Relaxed surfaces of ZrCuSiAs (P4/nmm)

Miller indices refer to the conventional cell with roughly a = 3.7 Å, c = 9.7 Å. A slab's termination, or an adsorbate's site, needn't be the most stable one. Unless it was free, the lattice is the bulk crystal's, which may come from another functional.

A (102) slab (6 As, 6 Cu, 6 Si and 6 Zr atoms), relaxed in RPBE:
24
Lattice="3.6949 0 0 0 12.2527 0 0 0 22.3681" pbc="T T F"
Si 0.924 2.158 7.623
Cu 0.924 8.335 7.665
As 0.924 5.906 7.8
Zr 0.924 11.735 7.882
As 2.771 9.78 8.264
Zr 2.771 4.029 8.904
Cu 2.771 7.153 8.947
Si 2.771 1.216 9.024
Cu 0.924 6.102 10.4
Si 0.924 0.013 10.532
Zr 0.924 9.416 10.486
As 0.924 3.575 10.894
As 2.771 7.559 11.475
Si 2.771 11.122 11.837
Zr 2.771 1.719 11.882
Cu 2.771 5.032 11.968
Si 0.924 9.919 13.344
Cu 0.924 3.982 13.421
Zr 0.924 7.106 13.464
As 0.924 1.355 14.104
Zr 2.771 11.653 14.486
As 2.771 5.229 14.568
Cu 2.771 2.799 14.703
Si 2.771 8.977 14.745

A (102) slab with H added as an adsorbate (12 As, 12 Cu, 1 H, 12 Si and 12 Zr atoms), relaxed in RPBE with the first 24 atoms held:
49
Lattice="7.3898 0 0 0 12.2527 0 0 0 22.3681" pbc="T T F"
Si 0.924 2.158 6.373
Si 4.619 2.158 6.373
Cu 0.924 8.335 6.415
Cu 4.619 8.335 6.415
As 0.924 5.906 6.55
As 4.619 5.906 6.55
Zr 0.924 11.735 6.632
Zr 4.619 11.735 6.632
As 2.771 9.78 7.014
As 6.466 9.78 7.014
Zr 2.771 4.029 7.654
Zr 6.466 4.029 7.654
Cu 2.771 7.153 7.697
Cu 6.466 7.153 7.697
Si 2.771 1.216 7.774
Si 6.466 1.216 7.774
Cu 0.924 6.102 9.15
Cu 4.619 6.102 9.15
Zr 0.924 9.416 9.236
Zr 4.619 9.416 9.236
Si 0.924 0.013 9.282
Si 4.619 0.013 9.282
As 0.924 3.575 9.644
As 4.619 3.575 9.644
As 2.773 7.555 10.207
As 6.464 7.555 10.207
Zr 2.781 1.717 10.63
Zr 6.456 1.717 10.63
Si 2.768 11.124 10.618
Si 6.469 11.124 10.618
Cu 2.77 5.026 10.716
Cu 6.468 5.026 10.716
Si 0.924 9.897 12.049
Si 4.619 9.922 12.147
Cu 0.924 3.989 12.186
Cu 4.619 3.986 12.171
Zr 0.924 7.097 12.188
Zr 4.619 7.131 12.189
As 0.924 1.431 12.723
As 4.619 1.278 12.889
As 2.776 5.229 13.317
As 6.462 5.229 13.317
Zr 2.618 11.651 13.328
Zr 6.619 11.651 13.328
Cu 2.806 2.792 13.451
Cu 6.432 2.792 13.451
Si 2.758 8.945 13.475
Si 6.479 8.945 13.475
H 0.924 11.374 14.456

A (102) slab with H added as an adsorbate (12 As, 12 Cu, 1 H, 12 Si and 12 Zr atoms), relaxed in RPBE with the first 24 atoms held:
49
Lattice="7.3898 0 0 0 12.2527 0 0 0 22.3681" pbc="T T F"
Si 0.924 2.158 6.373
Si 4.619 2.158 6.373
Cu 0.924 8.335 6.415
Cu 4.619 8.335 6.415
As 0.924 5.906 6.55
As 4.619 5.906 6.55
Zr 0.924 11.735 6.632
Zr 4.619 11.735 6.632
As 2.771 9.78 7.014
As 6.466 9.78 7.014
Zr 2.771 4.029 7.654
Zr 6.466 4.029 7.654
Cu 2.771 7.153 7.697
Cu 6.466 7.153 7.697
Si 2.771 1.216 7.774
Si 6.466 1.216 7.774
Cu 0.924 6.102 9.15
Cu 4.619 6.102 9.15
Zr 0.924 9.416 9.236
Zr 4.619 9.416 9.236
Si 0.924 0.013 9.282
Si 4.619 0.013 9.282
As 0.924 3.575 9.644
As 4.619 3.575 9.644
As 2.771 7.546 10.229
As 6.466 7.545 10.206
Zr 2.771 1.728 10.618
Zr 6.466 1.716 10.624
Si 2.771 11.13 10.579
Si 6.466 11.136 10.572
Cu 2.771 5.027 10.724
Cu 6.466 5.011 10.712
Si 0.886 9.929 12.062
Si 4.656 9.929 12.062
Cu 0.928 3.962 12.173
Cu 4.615 3.962 12.173
Zr 0.889 7.072 12.207
Zr 4.653 7.072 12.207
As 0.932 1.33 12.836
As 4.61 1.33 12.836
Zr 2.771 11.625 13.223
Zr 6.466 11.637 13.238
As 2.771 5.214 13.328
As 6.466 5.203 13.321
Si 2.771 8.893 13.286
Cu 6.466 2.771 13.447
Cu 2.771 2.781 13.46
Si 6.466 8.947 13.498
H 2.771 9.822 14.571

A (102) slab with CH3 added as an adsorbate (12 As, 1 C, 12 Cu, 3 H, 12 Si and 12 Zr atoms), relaxed in RPBE with the first 24 atoms held:
52
Lattice="7.3898 0 0 0 12.2527 0 0 0 22.3681" pbc="T T F"
Si 0.924 2.158 6.373
Si 4.619 2.158 6.373
Cu 0.924 8.335 6.415
Cu 4.619 8.335 6.415
As 0.924 5.906 6.55
As 4.619 5.906 6.55
Zr 0.924 11.735 6.632
Zr 4.619 11.735 6.632
As 2.771 9.78 7.014
As 6.466 9.78 7.014
Zr 2.771 4.029 7.654
Zr 6.466 4.029 7.654
Cu 2.771 7.153 7.697
Cu 6.466 7.153 7.697
Si 2.771 1.216 7.774
Si 6.466 1.216 7.774
Cu 0.924 6.102 9.15
Cu 4.619 6.102 9.15
Zr 0.924 9.416 9.236
Zr 4.619 9.416 9.236
Si 0.924 0.013 9.282
Si 4.619 0.013 9.282
As 0.924 3.575 9.644
As 4.619 3.575 9.644
As 2.77 7.555 10.206
As 6.467 7.555 10.206
Zr 2.761 1.715 10.629
Zr 6.476 1.715 10.629
Si 2.776 11.127 10.618
Si 6.461 11.127 10.618
Cu 2.773 5.024 10.712
Cu 6.465 5.024 10.711
Si 0.923 9.931 12.15
Si 4.618 9.9 12.063
Cu 0.924 3.988 12.168
Cu 4.619 3.997 12.188
Zr 0.924 7.134 12.188
Zr 4.618 7.097 12.188
As 4.619 1.439 12.715
As 0.924 1.273 12.888
As 2.765 5.226 13.317
As 6.472 5.226 13.317
Cu 2.735 2.792 13.45
Zr 2.934 11.655 13.358
Zr 6.303 11.655 13.357
Cu 6.502 2.791 13.452
Si 2.778 8.939 13.467
Si 6.458 8.94 13.468
C 4.614 11.583 15.223
H 3.77 12.197 15.622
H 5.471 12.175 15.624
H 4.603 10.625 15.754

A (102) slab with CH3 added as an adsorbate (12 As, 1 C, 12 Cu, 3 H, 12 Si and 12 Zr atoms), relaxed in RPBE with the first 24 atoms held:
52
Lattice="7.3898 0 0 0 12.2527 0 0 0 22.3681" pbc="T T F"
Si 0.924 2.158 6.373
Si 4.619 2.158 6.373
Cu 0.924 8.335 6.415
Cu 4.619 8.335 6.415
As 0.924 5.906 6.55
As 4.619 5.906 6.55
Zr 0.924 11.735 6.632
Zr 4.619 11.735 6.632
As 2.771 9.78 7.014
As 6.466 9.78 7.014
Zr 2.771 4.029 7.654
Zr 6.466 4.029 7.654
Cu 2.771 7.153 7.697
Cu 6.466 7.153 7.697
Si 2.771 1.216 7.774
Si 6.466 1.216 7.774
Cu 0.924 6.102 9.15
Cu 4.619 6.102 9.15
Zr 0.924 9.416 9.236
Zr 4.619 9.416 9.236
Si 0.924 0.013 9.282
Si 4.619 0.013 9.282
As 0.924 3.575 9.644
As 4.619 3.575 9.644
As 2.771 7.544 10.209
As 6.466 7.545 10.196
Zr 2.771 1.731 10.618
Zr 6.466 1.722 10.621
Si 2.771 11.129 10.582
Si 6.466 11.138 10.576
Cu 2.771 5.026 10.721
Cu 6.466 5.006 10.706
Si 0.897 9.917 12.09
Si 4.645 9.917 12.09
Cu 0.93 3.972 12.173
Cu 4.613 3.972 12.172
Zr 0.897 7.079 12.185
Zr 4.645 7.079 12.184
As 0.932 1.339 12.829
As 4.61 1.338 12.826
Zr 6.465 11.645 13.228
Zr 2.771 11.652 13.217
As 2.772 5.229 13.33
As 6.466 5.217 13.313
Si 2.77 8.892 13.34
Cu 6.466 2.784 13.439
Cu 2.772 2.793 13.462
Si 6.466 8.94 13.493
C 2.772 9.58 15.17
H 2.797 10.692 15.355
H 1.866 9.236 15.685
H 3.663 9.204 15.69
